Relaxed structures from a DFT study of these cases:
- bis(tert-butylimido)bis(dimethylamido)molybdenum adsorbed on a full inhibitor layer of 3-hexyne (bound by hexyne → C6H9* + ½ H2; 3.3 per nm²) on bare Mo(110)
- the reaction Mo(NtBu)2(NMe2)2 → Mo(NtBu)2(NMe2)* + NMe2* (Mo(NtBu)2(NMe2)2 = bis(tert-butylimido)bis(dimethylamido)molybdenum) at a full inhibitor layer of 3-hexyne (bound by hexyne → C6H9* + ½ H2; 3.3 per nm²) on bare Mo(110)
- the reaction Mo(NtBu)2(NMe2)2 → Mo(NtBu)(NMe2)2* + NtBu* (Mo(NtBu)2(NMe2)2 = bis(tert-butylimido)bis(dimethylamido)molybdenum) at a full inhibitor layer of 3-hexyne (bound by hexyne → C6H9* + ½ H2; 3.3 per nm²) on bare Mo(110)
- bis(tert-butylimido)bis(dimethylamido)molybdenum adsorbed on a full inhibitor layer of 3-hexyne (bound by hexyne → C6H9* + ½ H2; 3.3 per nm²), less one molecule per cell, on bare Mo(110)
- the reaction Mo(NtBu)2(NMe2)2 → Mo(NtBu)2(NMe2)* + NMe2* (Mo(NtBu)2(NMe2)2 = bis(tert-butylimido)bis(dimethylamido)molybdenum) at a full inhibitor layer of 3-hexyne (bound by hexyne → C6H9* + ½ H2; 3.3 per nm²), less one molecule per cell, on bare Mo(110)
- the reaction Mo(NtBu)2(NMe2)2 → Mo(NtBu)(NMe2)2* + NtBu* (Mo(NtBu)2(NMe2)2 = bis(tert-butylimido)bis(dimethylamido)molybdenum) at a full inhibitor layer of 3-hexyne (bound by hexyne → C6H9* + ½ H2; 3.3 per nm²), less one molecule per cell, on bare Mo(110)

They can include metastable forms and reference structures, such as a clean host or a free molecule. Learned potentials proposed many of the starting structures, and made any amorphous part.

A slab (C24H36Mo88), relaxed in r2SCAN+rVV10 with the first 44 atoms held:
148
Lattice="12.9631 0 0 -6.1003 11.8623 0 0 0 25" pbc="T T F"
Mo 6.482 0 6
Mo 9.15 0.539 6
Mo 11.819 1.078 6
Mo 1.525 1.618 6
Mo 4.194 2.157 6
Mo 6.863 2.696 6
Mo 9.532 3.235 6
Mo -0.762 3.774 6
Mo 1.906 4.314 6
Mo 4.575 4.853 6
Mo 7.244 5.392 6
Mo -3.05 5.931 6
Mo -0.381 6.47 6
Mo 2.288 7.01 6
Mo 4.957 7.549 6
Mo 7.625 8.088 6
Mo -2.669 8.627 6
Mo 0 9.166 6
Mo 2.669 9.706 6
Mo 5.338 10.245 6
Mo -4.957 10.784 6
Mo -2.288 11.323 6
Mo 0 0 8.223
Mo 2.669 0.539 8.223
Mo 5.338 1.078 8.223
Mo 8.007 1.618 8.223
Mo 10.676 2.157 8.223
Mo 0.381 2.696 8.223
Mo 3.05 3.235 8.223
Mo 5.719 3.774 8.223
Mo 8.388 4.314 8.223
Mo -1.906 4.853 8.223
Mo 0.763 5.392 8.223
Mo 3.431 5.931 8.223
Mo 6.1 6.47 8.223
Mo 8.769 7.01 8.223
Mo -1.525 7.549 8.223
Mo 1.144 8.088 8.223
Mo 3.813 8.627 8.223
Mo 6.482 9.166 8.223
Mo -3.813 9.706 8.223
Mo -1.144 10.245 8.223
Mo 1.525 10.784 8.223
Mo 4.194 11.323 8.223
Mo 9.159 0.534 10.433
Mo 11.822 1.068 10.402
Mo 6.869 2.699 10.408
Mo 1.897 4.332 10.421
Mo 7.634 8.06 10.442
Mo -2.692 8.655 10.424
Mo 0.03 9.192 10.434
Mo -2.287 11.343 10.434
Mo 1.515 1.633 10.463
Mo 4.196 2.15 10.461
Mo 9.526 3.23 10.48
Mo -0.761 3.774 10.478
Mo 4.563 4.849 10.476
Mo 7.236 5.401 10.476
Mo 9.909 5.928 10.506
Mo -0.384 6.466 10.463
Mo 2.276 7.005 10.469
Mo 4.951 7.542 10.488
Mo 2.671 9.7 10.475
Mo 5.353 10.245 10.481
Mo -4.951 10.776 10.473
Mo 0.384 11.859 10.451
Mo -1.492 7.731 12.491
Mo -3.785 9.756 12.543
Mo 2.685 0.542 12.639
Mo 5.301 1.065 12.581
Mo 7.96 1.52 12.623
Mo 10.684 2.144 12.614
Mo 0.347 2.738 12.593
Mo 5.716 3.746 12.601
Mo 6.512 9.106 12.62
Mo -1.118 10.268 12.589
Mo 1.507 10.733 12.636
Mo 4.239 11.267 12.629
Mo 0.063 0.039 12.686
Mo 3.018 3.182 12.661
Mo 8.37 4.214 12.665
Mo 0.637 5.506 12.697
Mo 3.47 5.91 12.668
Mo 6.129 6.406 12.667
Mo 8.833 6.975 12.69
Mo 1.243 8.136 12.691
Mo 3.83 8.617 12.683
Mo -2.013 4.795 12.828
C -0.942 6.318 14.036
C 9.016 2.573 14.123
C -2.361 6.568 14.101
C 5.85 10.765 14.131
C 4.064 4.27 14.167
C 5.093 5.245 14.236
C 4.934 9.689 14.22
C 10.004 3.563 14.34
C 0.364 6.685 14.591
H 0.484 7.82 14.608
C 8.243 1.588 14.856
C 3.493 3.149 14.887
C 6.822 11.481 14.916
H 8.758 7.31 14.955
H 8.83 0.758 15.248
H 1.442 3.727 15.238
H -4.821 9.806 15.232
H 4.238 2.45 15.272
C -3.192 6.971 15.297
H 12.566 0.533 15.386
H 6.556 2.839 15.359
H 6.202 6.667 15.401
H 3.902 8.256 15.438
C 5.732 5.682 15.549
H -2.372 8.965 15.505
C 4.501 9.166 15.579
H -0.745 2.55 15.699
C 2.248 3.185 15.738
C -5.126 10.728 15.743
C 7.112 1.993 15.772
C 10.437 3.757 15.792
H 6.562 5 15.764
H 2.774 10.436 15.826
H 6.409 1.165 15.908
H 1.9 2.165 15.922
H -1.957 4.681 15.902
H 9.553 6.101 15.921
C 0.835 6.193 15.947
H -4.223 11.32 15.92
H 1.918 6.065 15.973
C -2.576 8.089 16.128
H 5.394 8.864 16.143
H 10.778 1.65 16.191
H 0.379 5.231 16.184
C 11.299 2.604 16.289
H 9.54 3.842 16.417
C 3.689 10.183 16.37
H 3.939 6.387 16.55
H 4.263 11.1 16.523
H -1.63 7.757 16.56
H 2.414 3.668 16.712
C 4.79 5.734 16.745
H 0.559 6.898 16.741
H 7.43 10.442 16.724
H 7.477 2.284 16.768
H -3.242 8.389 16.94
H 4.406 4.74 16.975
H -1.39 2.744 17.337
H 3.408 9.786 17.347
H 5.31 6.113 17.628

A slab (C36H66Mo89N4), relaxed in r2SCAN+rVV10 with the first 44 atoms held:
195
Lattice="12.9631 0 0 -6.1003 11.8623 0 0 0 30" pbc="T T F"
Mo 6.482 0 6
Mo 9.15 0.539 6
Mo 11.819 1.078 6
Mo 1.525 1.618 6
Mo 4.194 2.157 6
Mo 6.863 2.696 6
Mo 9.532 3.235 6
Mo -0.762 3.774 6
Mo 1.906 4.314 6
Mo 4.575 4.853 6
Mo 7.244 5.392 6
Mo -3.05 5.931 6
Mo -0.381 6.47 6
Mo 2.288 7.01 6
Mo 4.957 7.549 6
Mo 7.625 8.088 6
Mo -2.669 8.627 6
Mo 0 9.166 6
Mo 2.669 9.706 6
Mo 5.338 10.245 6
Mo -4.957 10.784 6
Mo -2.288 11.323 6
Mo 0 0 8.223
Mo 2.669 0.539 8.223
Mo 5.338 1.078 8.223
Mo 8.007 1.618 8.223
Mo 10.676 2.157 8.223
Mo 0.381 2.696 8.223
Mo 3.05 3.235 8.223
Mo 5.719 3.774 8.223
Mo 8.388 4.314 8.223
Mo -1.906 4.853 8.223
Mo 0.763 5.392 8.223
Mo 3.431 5.931 8.223
Mo 6.1 6.47 8.223
Mo 8.769 7.01 8.223
Mo -1.525 7.549 8.223
Mo 1.144 8.088 8.223
Mo 3.813 8.627 8.223
Mo 6.482 9.166 8.223
Mo -3.813 9.706 8.223
Mo -1.144 10.245 8.223
Mo 1.525 10.784 8.223
Mo 4.194 11.323 8.223
Mo 9.167 0.531 10.433
Mo 11.832 1.054 10.42
Mo 1.508 1.637 10.418
Mo 6.864 2.703 10.427
Mo 1.904 4.322 10.428
Mo 2.293 7.008 10.447
Mo -2.679 8.651 10.431
Mo 0.014 9.152 10.398
Mo -2.292 11.319 10.447
Mo 4.21 2.148 10.455
Mo 9.522 3.234 10.47
Mo -0.778 3.781 10.467
Mo 4.566 4.848 10.475
Mo 7.226 5.4 10.461
Mo 9.901 5.943 10.477
Mo -0.379 6.469 10.475
Mo 4.964 7.565 10.5
Mo 7.635 8.097 10.472
Mo 2.676 9.713 10.482
Mo 5.36 10.247 10.506
Mo -4.943 10.773 10.479
Mo 0.39 11.847 10.46
Mo 2.709 0.508 12.597
Mo 5.346 1.09 12.606
Mo 7.921 1.572 12.631
Mo 10.607 2.201 12.566
Mo 0.387 2.721 12.557
Mo 5.683 3.758 12.628
Mo 0.708 5.375 12.638
Mo 3.46 5.93 12.625
Mo 8.759 7.038 12.591
Mo -1.519 7.549 12.579
Mo -3.79 9.69 12.638
Mo -1.082 10.213 12.587
Mo 1.504 10.752 12.6
Mo -0.017 0.082 12.652
Mo 3.003 3.171 12.671
Mo 8.411 4.343 12.655
Mo 6.119 6.445 12.666
Mo 1.198 8.097 12.693
Mo 3.852 8.669 12.698
Mo 6.489 9.189 12.746
Mo 4.22 11.34 12.66
Mo -1.94 4.854 12.785
N -2.49 10.985 13.883
C 8.945 2.71 14.081
C 4.007 4.343 14.145
C 0.049 6.985 14.107
C 5.045 5.303 14.234
H 0.795 1.092 14.278
C 10.054 3.57 14.334
C -1.063 6.129 14.315
C 4.859 9.736 14.341
C 11.772 0.109 14.544
H 10.727 0.502 14.644
H 3.195 8.299 14.623
H -0.563 2.188 14.803
C -0.185 1.164 14.893
C 8.093 1.839 14.868
C 3.262 3.361 14.908
C 0.946 7.754 14.934
H 6.097 2.701 15.099
H 2.178 10.408 15.085
C 5.764 10.606 15.11
H 5.013 0.949 15.171
C 3.836 9.027 15.196
H 1.36 4.338 15.273
H 2.637 6.424 15.317
H 8.598 1.021 15.385
H 3.891 2.597 15.365
H 0.53 8.644 15.404
H -1.348 9.134 15.446
C -2.312 11.054 15.352
H -0.152 11.318 15.375
H 6.707 5.496 15.535
H -2.271 7.342 15.48
H -2.703 5.695 15.612
C 5.638 5.735 15.569
C -1.843 6.35 15.618
H 5.595 6.828 15.628
H 7.668 7.842 15.645
H -4.424 11.196 15.649
H 2.514 0.902 15.673
C 6.998 2.497 15.689
H -3.102 9.1 15.665
C -1.059 11.844 15.687
C 10.562 3.456 15.78
C 2.069 3.677 15.776
C 2.878 10.028 15.84
H 0.217 1.026 15.901
H 10.768 2.392 15.943
H -1.441 3.965 15.86
C 1.841 6.948 15.858
H 4.313 8.387 15.945
C -2.192 9.65 15.905
H 1.534 2.758 16.022
C -3.521 11.718 15.976
H 7.311 3.462 16.087
H 3.428 10.878 16.244
H 1.275 6.181 16.384
H 6.705 1.868 16.533
H 8.954 4.695 16.626
H 2.307 7.574 16.617
H 2.287 9.587 16.643
H 2.353 4.147 16.729
H 9.038 7.567 16.742
C 7.961 7.756 16.694
H 5.101 0.19 16.759
H 4.991 4.044 16.773
C 5.026 5.131 16.83
C 9.626 3.886 16.921
H 4.011 5.495 16.994
C -1.16 6.338 16.981
H -2.053 9.662 16.99
H 7.467 6.878 17.133
H -0.456 7.163 17.085
Mo 6.274 10.32 17.104
H -3.46 11.665 17.061
H -0.624 5.406 17.18
H 9.008 3.054 17.256
N 7.616 8.948 17.44
H -0.337 2.742 17.623
H 5.626 5.398 17.705
N 12.571 0.049 17.813
H 10.207 4.235 17.775
H -1.919 6.453 17.762
H 1.878 1.605 18.02
H 5.417 7.615 17.974
H 3.682 7.822 18.23
N 4.804 9.613 18.217
H 11.181 2.195 18.483
C 4.674 8.201 18.512
C -0.703 2.327 18.563
H -3.614 8.952 18.641
C 8.257 8.939 18.745
H 2.806 10.008 18.742
H 3.854 11.431 18.657
C -0.028 0.988 18.866
C 1.487 1.189 18.948
C 3.818 10.383 18.945
H 1.996 0.245 19.152
H 7.987 8.029 19.299
H -5.009 9.804 19.336
H -0.496 3.046 19.361
H 4.799 8.016 19.589
H 1.717 1.886 19.757
H 3.981 10.303 20.03
H 11.34 0.426 20.235
C 12.427 0.46 20.215
H 6.707 11.318 20.411
H -0.198 1.121 21.016

A slab (C24H36Mo88), relaxed in r2SCAN+rVV10 with the first 44 atoms held:
148
Lattice="12.9631 0 0 -6.1003 11.8623 0 0 0 25" pbc="T T F"
Mo 6.482 0 6
Mo 9.15 0.539 6
Mo 11.819 1.078 6
Mo 1.525 1.618 6
Mo 4.194 2.157 6
Mo 6.863 2.696 6
Mo 9.532 3.235 6
Mo -0.762 3.774 6
Mo 1.906 4.314 6
Mo 4.575 4.853 6
Mo 7.244 5.392 6
Mo -3.05 5.931 6
Mo -0.381 6.47 6
Mo 2.288 7.01 6
Mo 4.957 7.549 6
Mo 7.625 8.088 6
Mo -2.669 8.627 6
Mo 0 9.166 6
Mo 2.669 9.706 6
Mo 5.338 10.245 6
Mo -4.957 10.784 6
Mo -2.288 11.323 6
Mo 0 0 8.223
Mo 2.669 0.539 8.223
Mo 5.338 1.078 8.223
Mo 8.007 1.618 8.223
Mo 10.676 2.157 8.223
Mo 0.381 2.696 8.223
Mo 3.05 3.235 8.223
Mo 5.719 3.774 8.223
Mo 8.388 4.314 8.223
Mo -1.906 4.853 8.223
Mo 0.763 5.392 8.223
Mo 3.431 5.931 8.223
Mo 6.1 6.47 8.223
Mo 8.769 7.01 8.223
Mo -1.525 7.549 8.223
Mo 1.144 8.088 8.223
Mo 3.813 8.627 8.223
Mo 6.482 9.166 8.223
Mo -3.813 9.706 8.223
Mo -1.144 10.245 8.223
Mo 1.525 10.784 8.223
Mo 4.194 11.323 8.223
Mo 9.151 0.532 10.429
Mo 11.824 1.059 10.396
Mo 6.868 2.706 10.405
Mo 1.898 4.334 10.424
Mo 7.633 8.059 10.446
Mo -2.691 8.652 10.422
Mo 0.029 9.193 10.434
Mo -2.288 11.342 10.435
Mo 6.485 -0.001 10.452
Mo 1.515 1.632 10.462
Mo 4.199 2.152 10.459
Mo 9.526 3.232 10.474
Mo -0.761 3.773 10.473
Mo 4.564 4.851 10.478
Mo 7.243 5.401 10.49
Mo 9.911 5.927 10.506
Mo -0.384 6.464 10.464
Mo 2.275 7.006 10.471
Mo 4.954 7.541 10.49
Mo 2.67 9.698 10.475
Mo 5.351 10.241 10.479
Mo -4.95 10.773 10.47
Mo -1.495 7.726 12.485
Mo -3.786 9.761 12.542
Mo 2.681 0.543 12.636
Mo 5.304 1.065 12.578
Mo 7.97 1.532 12.624
Mo 10.679 2.135 12.579
Mo 0.346 2.739 12.587
Mo 5.715 3.746 12.607
Mo 6.508 9.119 12.626
Mo -1.123 10.261 12.584
Mo 1.506 10.737 12.637
Mo 4.228 11.269 12.617
Mo 0.059 0.044 12.684
Mo 3.014 3.182 12.654
Mo 8.37 4.204 12.692
Mo 0.624 5.508 12.704
Mo 3.468 5.913 12.67
Mo 6.128 6.409 12.678
Mo 8.824 6.975 12.697
Mo 1.24 8.138 12.692
Mo 3.827 8.62 12.685
Mo -2.021 4.783 12.839
C -0.955 6.315 14.04
C -2.37 6.576 14.107
C 5.827 10.79 14.129
C 9.023 2.567 14.168
C 4.053 4.27 14.164
C 5.084 5.243 14.239
C 4.926 9.703 14.224
C 10.122 3.432 14.358
C 0.346 6.708 14.594
H 0.448 7.846 14.591
C 8.265 1.522 14.842
H 8.804 7.551 14.831
C 3.456 3.165 14.885
C 6.73 11.585 14.924
H 8.873 0.705 15.227
H 1.423 3.81 15.215
C -3.184 7.161 15.243
H 4.181 2.452 15.281
H 6.533 2.712 15.343
H 12.394 0.625 15.357
H 6.236 6.622 15.416
H -4.847 9.992 15.359
H -1.183 2.879 15.549
H 3.885 8.283 15.452
C 5.722 5.658 15.558
H -2.688 8.078 15.586
C 4.504 9.18 15.587
C 7.085 1.85 15.73
C 2.204 3.241 15.725
C 10.869 3.476 15.694
H 6.391 1.005 15.782
H 6.52 4.94 15.783
C -5.213 10.918 15.818
H 1.82 2.233 15.905
H -1.73 4.49 15.862
H 2.797 10.462 15.908
C 0.792 6.266 15.976
H -4.345 11.56 15.994
H 8.921 5.359 16.059
H 1.88 6.221 16.05
H 5.402 8.853 16.128
H 0.399 5.277 16.211
C 9.406 6.267 16.415
C 3.734 10.204 16.41
H 3.941 6.424 16.536
H 4.318 11.119 16.539
H 2.377 3.718 16.7
C 4.77 5.747 16.744
H 0.426 6.96 16.742
H 7.398 2.085 16.756
H 7.323 10.662 16.797
H 9.931 1.899 16.861
C 10.144 2.965 16.933
H 4.354 4.766 16.975
H -2.68 5.99 17.001
H 9.198 3.482 17.093
H 8.711 6.792 17.074
H 3.492 9.808 17.399
H 5.293 6.115 17.63
H 10.767 3.125 17.817

A slab (C36H66Mo89N4), relaxed in r2SCAN+rVV10 with the first 44 atoms held:
195
Lattice="12.9631 0 0 -6.1003 11.8623 0 0 0 30" pbc="T T F"
Mo 6.482 0 6
Mo 9.15 0.539 6
Mo 11.819 1.078 6
Mo 1.525 1.618 6
Mo 4.194 2.157 6
Mo 6.863 2.696 6
Mo 9.532 3.235 6
Mo -0.762 3.774 6
Mo 1.906 4.314 6
Mo 4.575 4.853 6
Mo 7.244 5.392 6
Mo -3.05 5.931 6
Mo -0.381 6.47 6
Mo 2.288 7.01 6
Mo 4.957 7.549 6
Mo 7.625 8.088 6
Mo -2.669 8.627 6
Mo 0 9.166 6
Mo 2.669 9.706 6
Mo 5.338 10.245 6
Mo -4.957 10.784 6
Mo -2.288 11.323 6
Mo 0 0 8.223
Mo 2.669 0.539 8.223
Mo 5.338 1.078 8.223
Mo 8.007 1.618 8.223
Mo 10.676 2.157 8.223
Mo 0.381 2.696 8.223
Mo 3.05 3.235 8.223
Mo 5.719 3.774 8.223
Mo 8.388 4.314 8.223
Mo -1.906 4.853 8.223
Mo 0.763 5.392 8.223
Mo 3.431 5.931 8.223
Mo 6.1 6.47 8.223
Mo 8.769 7.01 8.223
Mo -1.525 7.549 8.223
Mo 1.144 8.088 8.223
Mo 3.813 8.627 8.223
Mo 6.482 9.166 8.223
Mo -3.813 9.706 8.223
Mo -1.144 10.245 8.223
Mo 1.525 10.784 8.223
Mo 4.194 11.323 8.223
Mo 9.151 0.517 10.441
Mo 11.814 1.062 10.402
Mo 4.192 2.162 10.446
Mo 6.87 2.697 10.417
Mo 1.897 4.329 10.418
Mo -0.39 6.468 10.448
Mo 7.64 8.063 10.443
Mo -2.688 8.664 10.424
Mo -2.291 11.338 10.437
Mo 1.518 1.629 10.466
Mo 9.523 3.228 10.474
Mo -0.758 3.767 10.467
Mo 4.563 4.852 10.476
Mo 7.235 5.403 10.474
Mo 9.912 5.928 10.485
Mo 2.274 7.01 10.467
Mo 4.956 7.543 10.485
Mo 0.04 9.204 10.459
Mo 2.69 9.701 10.465
Mo 5.355 10.242 10.48
Mo -4.953 10.769 10.463
Mo 0.385 11.849 10.472
Mo 5.285 1.093 12.531
Mo -1.481 7.732 12.496
Mo -3.759 9.77 12.547
Mo 2.663 0.529 12.614
Mo 10.678 2.141 12.601
Mo 0.348 2.731 12.592
Mo 5.715 3.772 12.613
Mo 8.371 4.245 12.648
Mo 1.27 8.093 12.627
Mo 6.494 9.111 12.615
Mo 4.205 11.271 12.644
Mo 0.056 0.038 12.675
Mo 7.953 1.573 12.658
Mo 3.014 3.188 12.666
Mo 0.642 5.466 12.696
Mo 3.466 5.912 12.661
Mo 6.118 6.417 12.664
Mo 8.831 6.985 12.681
Mo 3.833 8.627 12.679
Mo -1.082 10.212 12.723
Mo 1.476 10.834 12.744
Mo -2.005 4.815 12.775
C -0.96 6.32 14.022
C 9.097 2.604 14.117
C -2.378 6.543 14.081
C 5.865 10.759 14.117
C 4.056 4.278 14.172
C 5.06 5.277 14.236
C 4.925 9.705 14.235
C 10.07 3.609 14.312
H 0.587 7.664 14.54
N 0.137 10.753 14.514
H 5.58 0.958 14.576
C 0.355 6.565 14.607
C 8.19 1.837 14.927
C 3.435 3.186 14.897
H 8.666 7.192 14.86
C 6.816 11.509 14.901
C 5.611 0.027 15.179
C -3.284 6.868 15.241
H -4.782 9.873 15.232
H 4.151 2.461 15.289
H 1.427 3.865 15.272
H 1.278 9.132 15.259
H 12.527 0.542 15.377
H 8.59 0.917 15.353
H 6.275 2.796 15.442
H 6.06 6.801 15.359
C 5.656 5.792 15.537
H 3.745 8.466 15.54
H -1.498 11.655 15.542
H -0.693 2.519 15.623
H -2.561 8.874 15.595
C 4.515 9.245 15.625
C 0.489 9.816 15.573
C -5.115 10.79 15.735
C 2.207 3.285 15.765
C 10.547 3.799 15.751
H -1.816 4.705 15.837
H 6.522 5.175 15.787
H 9.445 5.965 15.808
H 1.808 2.282 15.949
C 7.274 2.615 15.854
H -4.23 11.412 15.907
H 6.22 0.343 16.041
C 0.695 6.183 16.031
H -0.365 9.261 15.978
H 3.191 10.913 15.976
H 7.694 3.603 16.069
H 5.376 8.769 16.11
H 10.806 1.688 16.173
C 11.373 2.62 16.24
H 1.774 6.121 16.185
C -2.782 7.965 16.165
H 0.264 5.218 16.299
H 9.678 3.922 16.407
H 0.943 10.392 16.433
H 3.801 6.402 16.478
C 4.003 10.391 16.489
H 2.407 3.753 16.741
C 4.695 5.825 16.717
H 0.302 6.93 16.734
H -1.868 7.642 16.669
H 7.449 10.5 16.719
H 4.795 11.117 16.681
H 7.16 2.101 16.813
H -3.528 8.208 16.926
H 4.381 4.814 16.984
H -1.279 2.762 17.279
H 3.619 10.035 17.449
H 3.755 1.122 17.545
H 5.169 6.28 17.59
H -2.85 10.576 17.798
H 9.049 2.874 18.188
H 5.197 1.78 18.343
C 4.408 1.034 18.426
H 3.044 7.87 18.472
N -1.133 11.561 18.507
Mo 0.793 11.192 18.603
H 10.484 0.867 18.716
H 1.509 7.014 18.666
H -1.722 9.559 18.719
C -2.164 10.552 18.656
N 7.863 0.679 19.154
C 8.73 2.93 19.229
C 2.332 7.483 19.204
H 3.797 1.262 19.311
H 7.716 3.332 19.258
N 1.197 9.61 19.255
H -2.762 10.731 19.561
C 10.198 0.974 19.764
H 9.395 3.615 19.761
H 2.833 6.723 19.808
C 8.777 1.537 19.865
C 1.816 8.618 20.097
H 3.743 9.594 20.187
H 4.152 11.856 20.239
H 10.91 1.642 20.254
H -0.083 7.657 20.503
C 2.979 9.232 20.877
C 0.751 8.083 21.062
C 8.332 1.61 21.329
H 7.316 2.003 21.396
H 3.43 8.493 21.543
H 2.627 10.075 21.475
H 1.173 7.309 21.706
H 0.371 8.892 21.688
H 8.347 0.616 21.778
H 9 2.263 21.895

A slab (C36H66Mo89N4, net moment 1 μB), relaxed in r2SCAN+rVV10 with the first 44 atoms held:
195
Lattice="12.9631 0 0 -6.1003 11.8623 0 0 0 30" pbc="T T F"
Mo 6.482 0 6
Mo 9.15 0.539 6
Mo 11.819 1.078 6
Mo 1.525 1.618 6
Mo 4.194 2.157 6
Mo 6.863 2.696 6
Mo 9.532 3.235 6
Mo -0.762 3.774 6
Mo 1.906 4.314 6
Mo 4.575 4.853 6
Mo 7.244 5.392 6
Mo -3.05 5.931 6
Mo -0.381 6.47 6
Mo 2.288 7.01 6
Mo 4.957 7.549 6
Mo 7.625 8.088 6
Mo -2.669 8.627 6
Mo 0 9.166 6
Mo 2.669 9.706 6
Mo 5.338 10.245 6
Mo -4.957 10.784 6
Mo -2.288 11.323 6
Mo 0 0 8.223
Mo 2.669 0.539 8.223
Mo 5.338 1.078 8.223
Mo 8.007 1.618 8.223
Mo 10.676 2.157 8.223
Mo 0.381 2.696 8.223
Mo 3.05 3.235 8.223
Mo 5.719 3.774 8.223
Mo 8.388 4.314 8.223
Mo -1.906 4.853 8.223
Mo 0.763 5.392 8.223
Mo 3.431 5.931 8.223
Mo 6.1 6.47 8.223
Mo 8.769 7.01 8.223
Mo -1.525 7.549 8.223
Mo 1.144 8.088 8.223
Mo 3.813 8.627 8.223
Mo 6.482 9.166 8.223
Mo -3.813 9.706 8.223
Mo -1.144 10.245 8.223
Mo 1.525 10.784 8.223
Mo 4.194 11.323 8.223
Mo 9.15 0.518 10.442
Mo 11.814 1.062 10.401
Mo 4.192 2.162 10.446
Mo 6.87 2.697 10.418
Mo 1.897 4.33 10.418
Mo -0.39 6.469 10.448
Mo 7.639 8.062 10.443
Mo -2.688 8.664 10.423
Mo -2.291 11.339 10.436
Mo 1.518 1.631 10.465
Mo 9.523 3.228 10.475
Mo -0.759 3.768 10.468
Mo 4.563 4.852 10.477
Mo 7.234 5.402 10.475
Mo 9.911 5.929 10.486
Mo 2.274 7.01 10.467
Mo 4.956 7.543 10.485
Mo 0.04 9.204 10.458
Mo 2.692 9.701 10.464
Mo 5.355 10.242 10.479
Mo -4.952 10.769 10.461
Mo 0.385 11.846 10.475
Mo 5.283 1.093 12.531
Mo -1.48 7.732 12.493
Mo -3.759 9.77 12.546
Mo 2.663 0.529 12.614
Mo 10.677 2.143 12.6
Mo 0.347 2.732 12.592
Mo 5.715 3.771 12.615
Mo 1.27 8.094 12.626
Mo 6.494 9.113 12.614
Mo 4.202 11.272 12.642
Mo 0.057 0.039 12.671
Mo 7.952 1.577 12.659
Mo 3.013 3.188 12.668
Mo 8.37 4.245 12.651
Mo 0.642 5.468 12.696
Mo 3.466 5.912 12.661
Mo 6.118 6.417 12.666
Mo 8.832 6.986 12.681
Mo 3.833 8.627 12.678
Mo -1.083 10.208 12.728
Mo 1.475 10.834 12.745
Mo -2.006 4.816 12.776
C -0.961 6.318 14.02
C 9.105 2.597 14.121
C -2.378 6.547 14.08
C 5.864 10.764 14.115
C 4.057 4.277 14.172
C 5.059 5.278 14.238
C 4.923 9.71 14.232
C 10.07 3.61 14.313
H 0.571 7.678 14.539
N 0.119 10.749 14.51
H 5.595 0.969 14.564
C 0.353 6.576 14.604
C 8.2 1.833 14.934
C 3.438 3.185 14.898
H 8.672 7.203 14.866
C 6.814 11.514 14.897
C 5.615 0.04 15.173
C -3.278 6.881 15.243
H -4.784 9.879 15.236
H 8.593 0.902 15.339
H 4.155 2.459 15.282
H 1.431 3.862 15.284
H 1.275 9.139 15.261
H 12.527 0.55 15.369
H 6.075 6.795 15.357
H 6.282 2.75 15.52
C 5.648 5.797 15.541
H 3.73 8.479 15.53
H -1.5 11.687 15.532
H -0.674 2.542 15.602
H -2.535 8.884 15.565
C 4.505 9.252 15.62
C 0.506 9.836 15.594
C 10.552 3.803 15.75
C -5.117 10.798 15.734
C 2.215 3.284 15.773
H -1.823 4.716 15.837
H 6.497 5.165 15.812
H 9.455 5.983 15.821
C 7.304 2.607 15.885
H -4.233 11.422 15.903
H 6.222 0.358 16.029
H 1.819 2.281 15.962
C 0.698 6.189 16.026
H -0.342 9.28 16.01
H 3.196 10.932 15.959
H 7.705 3.611 16.055
H 5.361 8.769 16.108
H 10.84 1.695 16.166
C 11.398 2.633 16.228
H 1.776 6.124 16.177
C -2.763 7.987 16.151
H 0.265 5.224 16.291
H 9.686 3.91 16.411
H 3.786 6.447 16.436
H 0.959 10.414 16.42
C 3.996 10.4 16.481
H 2.419 3.755 16.746
C 4.669 5.866 16.705
H 0.308 6.934 16.731
H -1.848 7.663 16.654
H 7.447 10.515 16.72
H 4.794 11.117 16.685
H 7.248 2.113 16.861
H -3.502 8.249 16.912
H 4.338 4.865 16.988
H -1.244 2.778 17.264
H 3.983 1.29 17.445
H 3.595 10.048 17.435
H -2.572 10.72 17.521
H 5.131 6.336 17.576
H 9.083 3.019 18.304
H 2.698 7.853 18.256
C 4.47 1.19 18.426
H 5.24 1.957 18.507
C -2.067 10.692 18.496
H 10.518 0.95 18.618
H -1.617 9.707 18.623
N -1.054 11.729 18.574
H 1.173 7.164 18.83
Mo 0.847 11.369 18.941
C 2.153 7.524 19.144
H 3.703 1.376 19.191
H -2.836 10.831 19.268
N 7.976 0.855 19.394
C 8.928 3.072 19.383
N 1.313 9.754 19.467
H 7.948 3.515 19.57
H 2.701 6.696 19.6
C 10.376 1.048 19.695
H 9.696 3.72 19.813
H 3.987 9.466 19.769
C 9.006 1.666 19.989
H 10.446 0.056 20.142
H 11.175 1.675 20.098
C 2.001 8.682 20.137
C 3.38 9.144 20.617
H 0.162 7.922 20.995
H 3.902 8.335 21.133
C 1.151 8.237 21.333
H 3.274 9.986 21.303
C 8.763 1.726 21.5
H 7.78 2.152 21.71
H 8.801 0.723 21.927
H 1.628 7.403 21.852
H 9.523 2.344 21.983
H 1.028 9.063 22.035
